Relaxed structures: I41/a CaWO4(101) on C2/c LaNbO4(110)

1 cell of CaWO4(101) on 1 of LaNbO4(110), with [010] along [001]; the film is strained by +3.3% and −1.2% in the plane and −0.7% along its normal. The learned potential PET-MAD placed the film on the substrate, for up to three pairs of terminations. DFT then relaxed up to 6 Å on each side of the interface, with the rest of the substrate held and the rest of the film rigid, and the same atoms of each slab alone.

The interface (8 Ca, 8 La, 8 Nb, 64 O and 8 W atoms), relaxed in r2SCAN+rVV10:
96
Lattice="5.1926 0 0 -2.3922 6.3679 0 0 0 51.2" pbc="T T F"
O 4.103 0.055 6.532
La 0.149 4.524 6.856
O 0.99 2.34 7.168
O 3.648 2.993 7.459
Nb -0.122 0.952 7.795
O -1.177 5.997 8.111
O 1.329 4.521 8.765
Nb 2.545 3.083 8.979
O 4.008 1.132 9.383
O 1.476 1.827 9.932
O 3.725 3.812 10.208
La -0.085 5.913 10.331
La -0.277 2.206 11.608
O 1.142 4.269 11.685
O -1.739 6.265 12.115
O 3.249 0.564 12.437
Nb 2.319 4.959 12.939
O 3.496 3.548 13.177
O 0.938 2.141 13.734
Nb 2.115 0.73 13.972
O 1.184 5.125 14.473
O -1.412 5.792 14.796
O 3.292 1.42 15.226
La -0.482 3.483 15.303
La 2.115 6.162 16.598
O 0.734 1.858 16.674
O 3.045 3.853 17.105
O 0.449 4.52 17.427
Nb 1.911 2.548 17.928
O 3.087 1.137 18.166
O -1.863 6.097 18.723
Nb -0.686 4.686 18.962
O 0.776 2.714 19.463
O 3.372 3.381 19.785
O 0.491 5.376 20.215
La 4.299 1.077 20.276
O -2.022 5.76 21.535
La 1.714 3.745 21.617
O 2.727 1.454 22.203
O 0.114 2.071 22.359
Nb 1.454 0.125 22.831
O 0.335 5.167 23.223
O 2.882 3.657 23.805
Nb 4.111 2.202 23.921
O 0.295 0.256 24.252
O 3.156 1.071 25.101
O 0.005 3.013 25.17
La 1.519 5.059 25.282
O 0.096 0.258 27.009
Ca 4.058 2.287 27.021
O -0.303 4.669 27.347
O 2.256 3.793 27.636
W -1.055 6.078 28.138
O 2.63 0.936 28.36
O 0.177 2.254 28.968
W 1.435 3.503 29.203
O -1.919 5.744 29.678
O 0.658 4.937 29.953
O 2.684 2.939 30.346
Ca 3.947 0.858 30.446
Ca -1.142 4.604 31.616
O 0.129 2.551 31.663
O 2.133 0.548 32.062
O 2.308 6.077 32.423
W 1.389 2.003 32.797
O 2.667 3.224 33.123
O 0.183 4.504 33.634
W 1.462 5.725 33.961
O 0.542 1.651 34.335
O 3.109 0.813 34.697
Ca 4.004 3.12 35.144
O 2.723 5.177 35.109
Ca 1.311 0.494 36.316
O 0.199 4.805 36.352
O 2.206 2.802 36.764
O -0.42 1.963 37.125
W 1.461 4.258 37.499
O 2.739 5.479 37.825
O 2.648 0.391 38.336
W 3.926 1.612 38.663
O 0.615 3.906 39.037
O 3.181 3.068 39.399
O -0.015 1.051 39.793
Ca -1.119 5.359 39.875
Ca 1.385 2.796 41.029
O 2.593 0.694 41.088
O 2.275 5.048 41.451
O -0.313 4.192 41.955
W 3.906 0.135 42.167
O -0.016 1.376 42.421
O 2.585 2.765 43.182
W -1.188 3.841 43.494
O 0.784 6.283 43.755
O -1.767 5.349 44.222
Ca 1.274 1.201 44.25
O -0.161 3.011 44.676

The slab of C2/c LaNbO4(110) alone (8 La, 8 Nb and 32 O atoms), relaxed in r2SCAN+rVV10:
48
Lattice="5.1926 0 0 -2.3922 6.3679 0 0 0 32" pbc="T T F"
O 4.103 0.055 6.58
La 0.149 4.524 6.904
O 0.99 2.34 7.216
O 3.648 2.993 7.507
Nb -0.122 0.952 7.843
O -1.177 5.997 8.159
O 1.329 4.521 8.813
Nb 2.545 3.083 9.027
O 4.008 1.132 9.431
O 1.476 1.827 9.98
O 3.725 3.812 10.256
La -0.085 5.913 10.379
La -0.277 2.206 11.656
O 1.142 4.269 11.733
O -1.739 6.265 12.163
O 3.249 0.564 12.486
Nb 2.319 4.959 12.987
O 3.496 3.548 13.225
O 0.938 2.141 13.782
Nb 2.115 0.73 14.02
O 1.184 5.125 14.521
O -1.412 5.792 14.844
O 3.292 1.42 15.274
La -0.482 3.483 15.351
La 2.115 6.162 16.646
O 0.734 1.858 16.723
O 3.045 3.853 17.153
O 0.449 4.52 17.475
Nb 1.911 2.548 17.976
O 3.087 1.137 18.215
O -1.863 6.097 18.771
Nb -0.686 4.686 19.01
O 0.776 2.714 19.511
O 3.372 3.381 19.833
O 0.491 5.376 20.263
La 4.297 1.074 20.356
La 1.719 3.742 21.623
O -2.093 5.833 21.759
O 2.578 1.457 22.06
O 0.039 2.145 22.567
Nb 1.468 0.221 22.993
O 0.253 5.105 23.183
O 2.818 3.639 23.859
Nb 4.141 2.284 24.148
O 0.326 0.327 24.497
O 2.978 0.913 24.764
La 1.452 5.092 25.091
O -0.103 3.171 25.432

The strained slab of I41/a CaWO4(101) alone (8 Ca, 32 O and 8 W atoms), relaxed in r2SCAN+rVV10:
48
Lattice="5.1926 0 0 -2.3922 6.3679 0 0 0 32" pbc="T T F"
O 0.267 0.573 7.065
Ca 4.025 2.401 7.469
O -0.511 4.619 7.53
O 2.132 3.692 7.99
W -1.095 6.127 8.254
O 2.711 0.844 8.553
O 0.117 2.219 9.301
W 1.386 3.463 9.568
O -1.973 5.789 9.79
O 0.624 4.926 10.269
Ca 3.915 0.81 10.71
O 2.695 2.902 10.655
O 0.131 2.562 11.929
Ca -1.166 4.615 11.863
O 2.122 0.542 12.332
O 2.297 6.071 12.694
W 1.378 1.997 13.068
O 2.656 3.218 13.394
O 0.172 4.498 13.905
W 1.451 5.72 14.231
O 0.532 1.645 14.606
O 3.098 0.807 14.967
Ca 3.993 3.115 15.414
O 2.712 5.171 15.379
Ca 1.3 0.488 16.587
O 0.188 4.8 16.623
O 2.195 2.796 17.034
O -0.431 1.957 17.395
W 1.45 4.252 17.77
O 2.728 5.473 18.096
O 2.637 0.385 18.607
W 3.915 1.606 18.933
O 0.604 3.9 19.308
O 3.171 3.062 19.669
O -0.026 1.045 20.064
Ca -1.13 5.353 20.146
Ca 1.374 2.79 21.299
O 2.582 0.688 21.359
O 2.264 5.042 21.722
O -0.324 4.186 22.225
W 3.895 0.129 22.438
O -0.027 1.37 22.692
O 2.575 2.759 23.452
W -1.199 3.835 23.765
O 0.773 6.277 24.026
Ca 1.263 1.195 24.521
O -1.778 5.343 24.492
O -0.172 3.005 24.947
